Relaxed crystal structures

CeRuP (I41md), relaxed in r2SCAN:
{"group": "I4_1md", "cell": {"a": 3.987, "c": 14.373}, "sites": [["Ce", "4a", 0, 0, 0], ["Ru", "4a", 0, 0, 0.4148], ["P", "4a", 0, 0, 0.5788]]}

NiRuP (Pnma), relaxed in r2SCAN:
{"group": "Pnma", "cell": {"a": 5.646, "b": 3.661, "c": 6.769}, "sites": [["Ru", "4c", 0.9811, 0.25, 0.6665], ["Ni", "4c", 0.8659, 0.25, 0.0665], ["P", "4c", 0.2505, 0.25, 0.1195]]}

NiOsP (Pnma), relaxed in r2SCAN:
{"group": "Pnma", "cell": {"a": 5.649, "b": 3.742, "c": 6.754}, "sites": [["Os", "4c", 0.9865, 0.25, 0.6624], ["Ni", "4c", 0.8723, 0.25, 0.0678], ["P", "4c", 0.2529, 0.25, 0.1211]]}
